Relaxed surfaces of Na3MoO4 (P2/c)

Miller indices refer to the conventional cell with roughly a = 5.7 Å, b = 6.5 Å, c = 5.4 Å, beta = 110.2°. A slab's termination, or an adsorbate's site, needn't be the most stable one. Unless it was free, the lattice is the bulk crystal's, which may come from another functional.

A (10-1) slab (4 Mo, 12 Na and 16 O atoms, net moment 4 μB), relaxed in r2SCAN+U with the first 16 atoms held:
32
Lattice="6.377 0 0 0 6.5192 0 0 0 22.1743" pbc="T T F"
O 3.962 3.89 8.439
O 0.37 1.057 8.633
Mo 5.384 2.354 8.703
Na 2.195 2.46 8.703
Na 2.195 5.734 8.703
Na 5.384 5.71 8.703
O 4.02 1.057 8.772
O 0.428 3.89 8.966
O 5.425 2.629 10.714
O 1.833 5.462 10.909
Na 0.47 0.809 10.978
Na 3.658 0.785 10.978
Na 3.658 4.059 10.978
Mo 0.47 4.166 10.978
O 5.483 5.462 11.047
O 1.891 2.629 11.242
O 2.762 2.834 5.926
O 5.199 5.358 6.108
Na 3.889 0.843 6.226
Na 0.728 4.027 6.154
Na 0.618 0.632 6.358
Mo 3.841 4.171 6.532
O 2.468 5.525 6.493
O 5.453 2.608 6.753
O 0.401 3.912 12.927
Mo 2.012 2.349 13.148
O 3.385 0.995 13.187
Na 5.234 5.889 13.323
Na 5.125 2.494 13.522
Na 1.963 5.677 13.454
O 0.653 1.162 13.571
O 3.09 3.686 13.754

A (10-1) slab (4 Mo, 12 Na and 16 O atoms, net moment 4 μB), relaxed in r2SCAN+U with the first 8 atoms held:
32
Lattice="6.377 0 0 0 6.5192 0 0 0 22.1743" pbc="T T F"
O 2.762 2.834 5.923
O 5.199 5.358 6.105
Na 3.889 0.843 6.223
Na 0.728 4.027 6.151
Na 0.618 0.632 6.355
Mo 3.841 4.171 6.529
O 2.468 5.525 6.49
O 5.453 2.608 6.75
O 3.922 3.985 8.449
O 0.499 1.018 8.626
Mo 5.522 2.391 8.65
Na 2.079 5.693 8.705
Na 5.391 5.745 8.793
O 4.118 1.218 8.893
Na 2.229 2.467 8.877
O 0.349 3.875 8.968
O 5.623 2.583 10.877
Na 3.743 3.979 10.942
O 1.859 5.234 10.933
Na 0.57 0.702 11.015
Na 3.888 0.717 11.093
Mo 0.446 4.075 11.197
O 5.466 5.437 11.197
O 2.05 2.457 11.35
O 0.519 3.896 13.103
Mo 2.17 2.22 13.249
O 3.533 0.874 13.312
Na 5.347 5.839 13.473
Na 2.103 5.568 13.59
O 0.78 1.077 13.685
Na 5.261 2.418 13.671
O 3.217 3.57 13.873

A (10-1) slab with H added as an adsorbate (1 H, 4 Mo, 12 Na and 16 O atoms, net moment 5 μB), relaxed in r2SCAN+U with the first 8 atoms held:
33
Lattice="6.377 0 0 0 6.5192 0 0 0 22.1743" pbc="T T F"
O 2.762 2.834 5.923
O 5.199 5.358 6.105
Na 3.889 0.843 6.223
Na 0.728 4.027 6.151
Na 0.618 0.632 6.355
Mo 3.841 4.171 6.529
O 2.468 5.525 6.49
O 5.453 2.608 6.75
O 3.925 3.982 8.448
O 0.495 1.019 8.624
Mo 5.513 2.383 8.648
Na 2.107 5.728 8.705
Na 5.4 5.737 8.823
O 4.111 1.213 8.898
Na 2.226 2.469 8.91
O 0.352 3.86 8.983
O 5.605 2.589 10.902
O 1.865 5.253 10.922
Na 0.553 0.706 11.047
Na 3.745 3.987 10.959
Na 3.845 0.752 11.111
Mo 0.482 4.046 11.17
O 5.488 5.416 11.18
O 1.982 2.45 11.332
O 0.632 3.899 13.118
Mo 2.32 2.503 13.298
Na 2.126 5.696 13.344
O 3.515 1.012 13.367
Na 5.313 2.439 13.431
Na 5.183 5.661 13.43
O 0.632 0.962 13.628
O 3.515 3.884 13.574
H 0.69 0.895 14.588

A (10-1) slab with H added as an adsorbate (1 H, 4 Mo, 12 Na and 16 O atoms, net moment 3 μB), relaxed in r2SCAN+U with the first 8 atoms held:
33
Lattice="6.377 0 0 0 6.5192 0 0 0 22.1743" pbc="T T F"
O 2.762 2.834 5.923
O 5.199 5.358 6.105
Na 3.889 0.843 6.223
Na 0.728 4.027 6.151
Na 0.618 0.632 6.355
Mo 3.841 4.171 6.529
O 2.468 5.525 6.49
O 5.453 2.608 6.75
O 3.925 3.985 8.448
O 0.493 1.02 8.626
Mo 5.515 2.386 8.651
Na 2.097 5.728 8.699
Na 5.4 5.744 8.813
O 4.112 1.215 8.896
Na 2.225 2.466 8.891
O 0.353 3.867 8.976
O 5.603 2.594 10.891
Na 3.75 3.992 10.916
O 1.871 5.265 10.914
Na 0.557 0.714 11.064
Na 3.859 0.747 11.109
Mo 0.487 4.058 11.164
O 5.486 5.422 11.177
O 1.978 2.469 11.322
O 0.65 3.901 13.102
Mo 2.378 2.503 13.269
O 3.51 1.006 13.391
Na 5.353 2.432 13.41
Na 5.224 5.642 13.432
Na 2.129 5.685 13.365
O 0.64 0.92 13.548
O 3.521 3.891 13.583
H 0.71 0.924 14.508

A (10-1) slab with H added as an adsorbate (1 H, 4 Mo, 12 Na and 16 O atoms, net moment 3 μB), relaxed in r2SCAN+U with the first 8 atoms held:
33
Lattice="6.377 0 0 0 6.5192 0 0 0 22.1743" pbc="T T F"
O 2.762 2.834 5.923
O 5.199 5.358 6.105
Na 3.889 0.843 6.223
Na 0.728 4.027 6.151
Na 0.618 0.632 6.355
Mo 3.841 4.171 6.529
O 2.468 5.525 6.49
O 5.453 2.608 6.75
O 3.927 3.984 8.449
O 0.498 1.023 8.618
Mo 5.514 2.391 8.652
Na 2.102 5.706 8.704
Na 5.396 5.737 8.807
O 4.116 1.214 8.903
Na 2.232 2.475 8.891
O 0.355 3.869 8.979
O 5.613 2.58 10.886
O 1.863 5.283 10.941
Na 0.568 0.703 10.96
Na 3.749 3.99 11.012
Na 3.867 0.716 11.111
Mo 0.487 4.057 11.178
O 5.484 5.429 11.183
O 2.034 2.541 11.332
O 0.571 3.824 13.093
Mo 2.035 2.021 13.237
Na 5.278 2.371 13.447
Na 2.057 5.531 13.386
Na 5.289 5.64 13.444
O 0.624 0.929 13.497
O 3.509 0.952 13.48
O 3.522 3.815 13.56
H 3.414 3.752 14.515

A (10-1) slab with H added as an adsorbate (1 H, 4 Mo, 12 Na and 16 O atoms, net moment 5 μB), relaxed in r2SCAN+U with the first 8 atoms held:
33
Lattice="6.377 0 0 0 6.5192 0 0 0 22.1743" pbc="T T F"
O 2.762 2.834 5.923
O 5.199 5.358 6.105
Na 3.889 0.843 6.223
Na 0.728 4.027 6.151
Na 0.618 0.632 6.355
Mo 3.841 4.171 6.529
O 2.468 5.525 6.49
O 5.453 2.608 6.75
O 3.927 3.985 8.449
O 0.497 1.024 8.624
Mo 5.507 2.381 8.654
Na 2.12 5.738 8.699
Na 5.394 5.75 8.79
O 4.111 1.208 8.902
Na 2.23 2.477 8.892
O 0.349 3.883 8.962
O 5.619 2.587 10.861
O 1.875 5.258 10.91
Na 0.581 0.714 11.025
Na 3.757 3.997 10.967
Mo 0.464 4.09 11.121
Na 3.891 0.755 11.171
O 5.48 5.45 11.177
O 2.064 2.476 11.291
O 0.551 3.884 13.053
Mo 2.027 2.347 13.227
O 3.655 0.747 13.467
Na 5.53 5.784 13.492
Na 2.124 5.508 13.645
Na 5.289 2.453 13.671
O 0.777 0.994 13.784
O 3.27 3.528 14.017
H 3.647 0.834 14.428

A (10-1) slab with H added as an adsorbate (1 H, 4 Mo, 12 Na and 16 O atoms, net moment 3 μB), relaxed in r2SCAN+U with the first 8 atoms held:
33
Lattice="6.377 0 0 0 6.5192 0 0 0 22.1743" pbc="T T F"
O 2.762 2.834 5.923
O 5.199 5.358 6.105
Na 3.889 0.843 6.223
Na 0.728 4.027 6.151
Na 0.618 0.632 6.355
Mo 3.841 4.171 6.529
O 2.468 5.525 6.49
O 5.453 2.608 6.75
O 3.917 3.97 8.447
O 0.486 1.014 8.623
Mo 5.5 2.374 8.653
Na 2.097 5.721 8.7
Na 5.382 5.738 8.801
O 4.109 1.2 8.909
Na 2.219 2.46 8.904
O 0.35 3.872 8.973
O 5.606 2.579 10.876
O 1.872 5.267 10.93
Na 0.573 0.708 11.023
Na 3.748 3.983 10.957
Mo 0.478 4.066 11.123
Na 3.844 0.754 11.172
O 5.478 5.433 11.176
O 2.027 2.497 11.268
O 0.562 3.893 13.067
Mo 2.038 2.353 13.261
O 3.679 0.735 13.526
Na 2.141 5.52 13.524
Na 5.524 5.748 13.458
Na 5.295 2.428 13.551
O 0.805 0.987 13.67
O 3.308 3.536 13.896
H 3.676 0.766 14.488

A (10-1) slab with H added as an adsorbate (1 H, 4 Mo, 12 Na and 16 O atoms, net moment 5 μB), relaxed in r2SCAN+U with the first 8 atoms held:
33
Lattice="6.377 0 0 0 6.5192 0 0 0 22.1743" pbc="T T F"
O 2.762 2.834 5.923
O 5.199 5.358 6.105
Na 3.889 0.843 6.223
Na 0.728 4.027 6.151
Na 0.618 0.632 6.355
Mo 3.841 4.171 6.529
O 2.468 5.525 6.49
O 5.453 2.608 6.75
O 3.916 3.968 8.449
O 0.472 1.008 8.612
Mo 5.471 2.353 8.662
Na 2.088 5.694 8.731
Na 5.398 5.727 8.735
O 4.072 1.177 8.826
Na 2.202 2.454 8.806
O 0.354 3.864 8.984
Na 0.555 0.705 10.94
O 5.559 2.518 10.861
Na 3.732 3.985 10.853
Na 3.835 0.598 10.995
O 1.959 5.34 11.022
Mo 0.431 4.118 11.064
O 5.449 5.456 11.109
O 2.041 2.465 11.302
Mo 2.263 2.089 13.137
O 3.623 0.834 13.296
O 0.311 4.172 13.321
Na 2.208 5.576 13.303
Na 5.262 2.466 13.384
Na 5.421 5.987 13.404
O 0.786 1.091 13.551
O 3.094 3.548 13.814
H 0.944 3.906 13.997

A (10-1) slab with H added as an adsorbate (1 H, 4 Mo, 12 Na and 16 O atoms, net moment 3 μB), relaxed in r2SCAN+U with the first 8 atoms held:
33
Lattice="6.377 0 0 0 6.5192 0 0 0 22.1743" pbc="T T F"
O 2.762 2.834 5.923
O 5.199 5.358 6.105
Na 3.889 0.843 6.223
Na 0.728 4.027 6.151
Na 0.618 0.632 6.355
Mo 3.841 4.171 6.529
O 2.468 5.525 6.49
O 5.453 2.608 6.75
O 3.918 3.974 8.446
O 0.493 0.998 8.611
Mo 5.515 2.378 8.642
Na 2.08 5.675 8.727
Na 5.401 5.719 8.814
O 4.119 1.202 8.863
Na 2.222 2.439 8.85
O 0.363 3.835 8.997
Na 3.741 3.983 10.872
Na 3.872 0.631 11.026
Na 0.509 0.669 10.95
O 5.599 2.564 10.958
O 1.856 5.237 11.039
O 5.389 5.472 11.146
O 2.119 2.358 11.22
Mo 0.432 4.056 11.152
Mo 2.217 2.107 13.078
O 3.563 0.84 13.336
O 0.204 4.238 13.347
Na 2.134 5.597 13.394
Na 5.351 6.026 13.384
O 0.732 1.116 13.5
Na 5.185 2.48 13.488
O 3.053 3.564 13.755
H 0.8 3.832 13.986

A (10-1) slab with H added as an adsorbate (1 H, 4 Mo, 12 Na and 16 O atoms, net moment 5 μB), relaxed in r2SCAN+U with the first 8 atoms held:
33
Lattice="6.377 0 0 0 6.5192 0 0 0 22.1743" pbc="T T F"
O 2.762 2.834 5.923
O 5.199 5.358 6.105
Na 3.889 0.843 6.223
Na 0.728 4.027 6.151
Na 0.618 0.632 6.355
Mo 3.841 4.171 6.529
O 2.468 5.525 6.49
O 5.453 2.608 6.75
O 3.918 3.963 8.447
O 0.467 1.02 8.601
Mo 5.439 2.335 8.668
Na 2.141 5.771 8.709
O 4.05 1.152 8.794
Na 2.199 2.452 8.759
Na 5.401 5.724 8.765
O 0.378 3.865 8.952
O 5.485 2.512 10.814
Na 3.761 4.036 10.804
Na 0.547 0.71 10.915
Mo 0.523 4.078 10.974
O 1.939 5.404 10.98
Na 3.819 0.645 11.055
O 5.457 5.489 11.112
O 2.118 2.431 11.32
O 0.578 3.824 13.037
Mo 1.951 2.403 13.21
Na 5.189 2.453 13.19
Na 2.141 5.553 13.331
Na 5.528 5.786 13.323
O 3.619 0.785 13.445
O 0.807 1.053 13.668
O 3.19 3.474 13.961
H 3.659 0.864 14.405

A (10-1) slab with H added as an adsorbate (1 H, 4 Mo, 12 Na and 16 O atoms, net moment 5 μB), relaxed in r2SCAN+U with the first 8 atoms held:
33
Lattice="6.377 0 0 0 6.5192 0 0 0 22.1743" pbc="T T F"
O 2.762 2.834 5.923
O 5.199 5.358 6.105
Na 3.889 0.843 6.223
Na 0.728 4.027 6.151
Na 0.618 0.632 6.355
Mo 3.841 4.171 6.529
O 2.468 5.525 6.49
O 5.453 2.608 6.75
O 3.919 3.98 8.448
O 0.493 1.018 8.622
Mo 5.507 2.381 8.651
Na 2.091 5.703 8.7
Na 5.391 5.735 8.802
O 4.109 1.21 8.892
Na 2.226 2.471 8.9
O 0.35 3.867 8.982
O 5.605 2.577 10.878
O 1.852 5.269 10.936
Na 0.546 0.708 11
Na 3.739 3.987 10.987
Na 3.803 0.713 11.093
Mo 0.474 4.058 11.162
O 5.473 5.415 11.168
O 2.051 2.523 11.335
O 0.533 3.831 13.102
O 3.415 0.909 13.341
Mo 1.953 2.137 13.287
Na 5.187 2.342 13.337
Na 1.998 5.598 13.416
Na 5.215 5.74 13.414
O 0.579 0.928 13.55
O 3.428 3.85 13.656
H 3.521 3.804 14.614

A (10-1) slab with H added as an adsorbate (1 H, 4 Mo, 12 Na and 16 O atoms, net moment 5 μB), relaxed in r2SCAN+U with the first 8 atoms held:
33
Lattice="6.377 0 0 0 6.5192 0 0 0 22.1743" pbc="T T F"
O 2.762 2.834 5.923
O 5.199 5.358 6.105
Na 3.889 0.843 6.223
Na 0.728 4.027 6.151
Na 0.618 0.632 6.355
Mo 3.841 4.171 6.529
O 2.468 5.525 6.49
O 5.453 2.608 6.75
O 3.923 3.974 8.447
O 0.489 1.017 8.608
Mo 5.486 2.36 8.659
Na 2.117 5.722 8.731
Na 5.399 5.744 8.748
Na 2.215 2.463 8.786
O 4.086 1.188 8.863
O 0.359 3.881 8.93
O 5.604 2.53 10.85
Na 3.773 4.004 10.821
Na 0.621 0.722 10.939
Mo 0.483 4.131 11.028
O 2.01 5.373 11.027
Na 3.824 0.651 11.1
O 5.495 5.469 11.15
O 2.107 2.48 11.352
O 0.652 3.892 13.163
Mo 1.987 2.471 13.25
Na 5.272 2.471 13.263
Na 2.222 5.581 13.36
Na 5.604 5.802 13.424
O 3.7 0.797 13.46
O 0.876 1.084 13.703
O 3.296 3.49 13.956
H 3.721 0.91 14.416

A (10-1) slab (4 Mo, 12 Na and 16 O atoms, net moment 4 μB), relaxed in r2SCAN+U with the first 8 atoms held:
32
Lattice="6.377 0 0 0 6.5192 0 0 0 22.1743" pbc="T T F"
O 2.762 2.834 5.923
O 5.199 5.358 6.105
Na 3.889 0.843 6.223
Na 0.728 4.027 6.151
Na 0.618 0.632 6.355
Mo 3.841 4.171 6.529
O 2.468 5.525 6.49
O 5.453 2.608 6.75
O 3.918 3.975 8.448
O 0.488 1.009 8.611
Mo 5.491 2.363 8.663
Na 2.21 2.459 8.743
Na 2.093 5.692 8.733
Na 5.396 5.739 8.746
O 4.082 1.19 8.848
O 0.345 3.879 8.946
Na 3.778 3.995 10.823
Na 0.597 0.69 10.929
O 5.608 2.506 10.851
Na 3.846 0.615 11.041
O 1.999 5.339 11.03
Mo 0.461 4.112 11.081
O 5.48 5.457 11.2
O 2.111 2.449 11.347
O 3.453 1.021 13.247
Mo 2.133 2.32 13.182
O 0.695 3.817 13.163
Na 2.203 5.571 13.403
Na 5.283 2.464 13.46
Na 5.571 5.811 13.47
O 0.836 1.161 13.754
O 3.207 3.537 13.965
